Relaxed crystal structures

Sr2Ru3O8 (C2/m), relaxed in r2SCAN+rVV10:
{"group": "C2/m", "cell": {"a": 11.504, "b": 6.349, "c": 5.205, "beta": 110.62}, "sites": [["Sr", "4i", 0.2798, 0, 0.832], ["Ru", "2a", 0, 0, 0], ["Ru", "4h", 0, 0.2572, 0.5], ["O", "4i", 0.0929, 0, 0.4089], ["O", "4i", 0.3998, 0, 0.532], ["O", "8j", 0.0996, 0.2155, 0.8901]]}

Sr2Sb2O7 (Fd-3m), relaxed in r2SCAN+rVV10:
{"group": "Fd-3m", "origin": 2, "cell": {"a": 10.564}, "sites": [["Sr", "16d", 0.5, 0.5, 0.5], ["Sb", "16c", 0, 0, 0], ["O", "48f", 0.3186, 0.125, 0.125], ["O", "8b", 0.375, 0.375, 0.375]]}

Sr4SnO6 (R-3c), relaxed in r2SCAN+rVV10:
{"group": "R-3c", "cell": {"a": 9.845, "c": 12.013}, "sites": [["Sr", "6a", 0, 0, 0.25], ["Sr", "18e", 0.3603, 0, 0.25], ["Sn", "6b", 0, 0, 0], ["O", "36f", 0.1855, 0.0273, 0.1014]]}

Sr2Pa2O7 (Fd-3m), relaxed in r2SCAN+rVV10:
{"group": "Fd-3m", "origin": 2, "cell": {"a": 11.307}, "sites": [["Sr", "16d", 0.5, 0.5, 0.5], ["Pa", "16c", 0, 0, 0], ["O", "48f", 0.324, 0.125, 0.125], ["O", "8b", 0.375, 0.375, 0.375]]}

Sr4Sb6O19 (I23), relaxed in r2SCAN+rVV10:
{"group": "I23", "cell": {"a": 9.337}, "sites": [["Sr", "8c", 0.1475, 0.1475, 0.1475], ["Sb", "12e", 0.3374, 0.5, 0], ["O", "2a", 0, 0, 0], ["O", "12d", 0.3594, 0, 0], ["O", "24f", -0.0141, 0.3329, 0.2883]]}

Sr4Ga6O13 (I-43m), relaxed in PBEsol:
{"group": "I-43m", "cell": {"a": 9.247}, "sites": [["Sr", "8c", 0.154, 0.154, 0.154], ["Ga", "12d", 0.25, 0.5, 0], ["O", "24g", 0.1436, 0.1436, 0.412], ["O", "2a", 0, 0, 0]]}

Sr3TeO6 (Pa-3), relaxed in PBEsol:
{"group": "Pa-3", "cell": {"a": 8.476}, "sites": [["Te", "4a", 0, 0, 0], ["Sr", "4b", 0.5, 0.5, 0.5], ["Sr", "8c", 0.264, 0.264, 0.264], ["O", "24d", 0.2255, 0.0194, -0.0208]]}

Sr2Nb2O7 (Fd-3m), relaxed in PBEsol:
{"group": "Fd-3m", "origin": 2, "cell": {"a": 10.61}, "sites": [["Sr", "16d", 0.5, 0.5, 0.5], ["Nb", "16c", 0, 0, 0], ["O", "48f", 0.3124, 0.125, 0.125], ["O", "8b", 0.375, 0.375, 0.375]]}
